Relaxed structures: Fm-3m CaF2(111) on Fm-3m BaF2(111)

4 cells of CaF2(111) on 3 of BaF2(111), with [1-10] along [1-21]; the film is strained by −1.8% and −1.8% in the plane and +1.9% along its normal. The learned potential PET-MAD placed the film on the substrate, for up to three pairs of terminations. DFT then relaxed up to 6 Å on each side of the interface, with the rest of the substrate held and the rest of the film rigid, and the same atoms of each slab alone.

The interface (18 Ba, 24 Ca and 84 F atoms), relaxed in r2SCAN+rVV10:
126
Lattice="0 7.5386 0 -6.5286 -3.7693 0 0 0 53.76" pbc="T T F"
F -4.352 -0.002 7.404
F -2.176 3.768 7.404
F 0 7.537 7.404
Ba -2.179 1.251 8.23
Ba -4.355 5.02 8.23
Ba -0.003 5.02 8.23
F -4.353 2.509 9.137
F -0.001 2.509 9.137
F -2.177 6.278 9.137
F -4.352 -2.511 10.874
F -6.528 1.258 10.874
F -2.175 1.258 10.874
Ba -2.181 -1.257 11.783
Ba -4.357 2.512 11.783
Ba -0.004 2.512 11.783
F -4.352 0 12.684
F 0 0 12.684
F -2.176 3.769 12.684
F -2.176 -1.256 14.461
F -4.352 2.513 14.461
F 0 2.513 14.461
Ba -4.352 0 15.35
Ba 0 0 15.35
Ba -2.176 3.769 15.35
F -4.352 -2.513 16.238
F -2.176 1.256 16.238
F 0 5.026 16.238
F -4.352 0 18.015
F 0 0 18.015
F -2.176 3.769 18.015
Ba -4.352 -2.513 18.903
Ba -2.176 1.256 18.903
Ba 0 5.026 18.903
F -2.176 -1.256 19.792
F -4.352 2.513 19.792
F 0 2.513 19.792
F -4.352 -2.513 21.569
F -2.176 1.256 21.569
F 0 5.026 21.569
Ba 0 2.517 22.436
Ba -4.341 2.519 22.493
Ba -2.191 6.269 22.471
F -0.023 7.517 23.347
F -4.339 0.03 23.407
F -2.163 3.763 23.387
F -6.489 -1.229 25.018
F -4.34 2.623 25.208
F -2.263 6.172 25.165
Ba -0.088 -0.027 25.988
Ba -4.372 0 26.072
Ba -2.025 3.705 26.092
F -2.193 1.216 26.685
F -6.425 1.299 27.015
F -5.563 -2.004 27.498
F -3.127 5.05 28.222
F -0.833 -0.479 28.678
F -4.086 1.31 28.7
F -0.981 3.245 28.752
Ca -6.301 1.345 29.37
Ca -6.39 -2.352 29.51
Ca -2.934 -0.57 29.557
Ca -3.012 3.231 29.637
F -5.17 3.364 30.241
F -5.122 -0.623 30.251
F -1.961 1.337 30.406
F -1.884 5.136 30.464
F -6.198 1.363 31.836
F -6.286 -2.397 31.916
F -3.008 -0.524 31.93
F -3.02 3.238 31.941
Ca -5.174 -0.522 32.696
Ca -5.189 3.253 32.703
Ca -1.892 5.132 32.739
Ca -1.921 1.356 32.75
F -4.099 1.364 33.544
F -0.816 3.257 33.53
F -4.09 5.131 33.529
F -0.815 7.006 33.534
F -5.176 -0.522 35.096
F -1.912 1.363 35.096
F -5.176 3.247 35.096
F -1.912 5.132 35.096
Ca -4.088 1.362 35.909
Ca -0.824 3.247 35.909
Ca -4.088 5.132 35.909
Ca -0.824 7.016 35.909
F -6.264 -2.408 36.723
F -3 -0.523 36.723
F -6.264 1.362 36.723
F -3 3.246 36.723
F -4.088 1.363 38.289
F -0.824 3.247 38.289
F -4.088 5.132 38.289
F -0.824 7.017 38.289
Ca -6.264 -2.407 39.103
Ca -3 -0.522 39.103
Ca -6.264 1.362 39.103
Ca -3 3.247 39.103
F -5.176 -0.523 39.916
F -1.912 1.362 39.916
F -5.176 3.246 39.916
F -1.912 5.131 39.916
F -6.264 -2.408 41.483
F -3 -0.523 41.483
F -6.264 1.361 41.483
F -3 3.246 41.483
Ca -5.179 -0.522 42.303
Ca -1.914 1.362 42.303
Ca -5.179 3.247 42.303
Ca -1.914 5.132 42.303
F -4.087 1.362 43.115
F -0.823 3.247 43.115
F -4.087 5.131 43.115
F -0.823 7.016 43.115
F -5.173 -0.521 44.657
F -1.909 1.363 44.657
F -5.173 3.248 44.657
F -1.909 5.133 44.657
Ca -4.086 1.362 45.478
Ca -0.821 3.247 45.478
Ca -4.086 5.132 45.478
Ca -0.821 7.016 45.478
F -6.261 -2.404 46.321
F -2.997 -0.519 46.321
F -6.261 1.365 46.321
F -2.997 3.25 46.321

The strained slab of Fm-3m CaF2(111) alone (24 Ca and 48 F atoms), relaxed in r2SCAN+rVV10:
72
Lattice="0 7.5386 0 -6.5286 -3.7693 0 0 0 30.72" pbc="T T F"
F -4.091 1.364 6.569
F -0.827 3.248 6.569
F -4.091 5.133 6.569
F -0.826 7.018 6.569
Ca -6.267 -2.405 7.4
Ca -3.003 -0.521 7.401
Ca -6.268 1.364 7.401
Ca -3.003 3.248 7.401
F -5.179 -0.521 8.218
F -1.915 1.364 8.218
F -5.179 3.249 8.218
F -1.915 5.133 8.218
F -6.267 -2.405 9.761
F -3.003 -0.52 9.761
F -6.267 1.364 9.76
F -3.003 3.249 9.76
Ca -5.179 -0.52 10.576
Ca -1.915 1.365 10.577
Ca -5.179 3.25 10.576
Ca -1.915 5.134 10.576
F -4.091 1.365 11.389
F -0.827 3.25 11.389
F -4.091 5.134 11.389
F -0.827 7.019 11.389
F -5.18 -0.519 12.95
F -1.915 1.365 12.95
F -5.18 3.25 12.95
F -1.915 5.135 12.95
Ca -4.091 1.365 13.764
Ca -0.827 3.25 13.764
Ca -4.091 5.135 13.764
Ca -0.827 7.019 13.764
F -6.267 -2.405 14.578
F -3.003 -0.52 14.578
F -6.267 1.365 14.578
F -3.003 3.249 14.578
F -4.091 1.365 16.144
F -0.827 3.25 16.144
F -4.091 5.135 16.144
F -0.827 7.019 16.144
Ca -6.267 -2.404 16.958
Ca -3.003 -0.519 16.958
Ca -6.267 1.365 16.958
Ca -3.003 3.25 16.958
F -5.179 -0.52 17.771
F -1.915 1.365 17.771
F -5.179 3.249 17.771
F -1.915 5.134 17.771
F -6.268 -2.405 19.338
F -3.003 -0.52 19.338
F -6.268 1.364 19.338
F -3.003 3.249 19.338
Ca -5.182 -0.519 20.157
Ca -1.917 1.365 20.157
Ca -5.182 3.25 20.157
Ca -1.917 5.134 20.157
F -4.09 1.365 20.97
F -0.826 3.25 20.97
F -4.09 5.134 20.97
F -0.826 7.019 20.97
F -5.176 -0.518 22.512
F -1.912 1.366 22.512
F -5.176 3.251 22.512
F -1.912 5.136 22.512
Ca -4.089 1.365 23.332
Ca -0.824 3.25 23.332
Ca -4.089 5.135 23.332
Ca -0.824 7.019 23.332
F -6.264 -2.401 24.176
F -3 -0.517 24.176
F -6.264 1.368 24.176
F -3 3.253 24.176
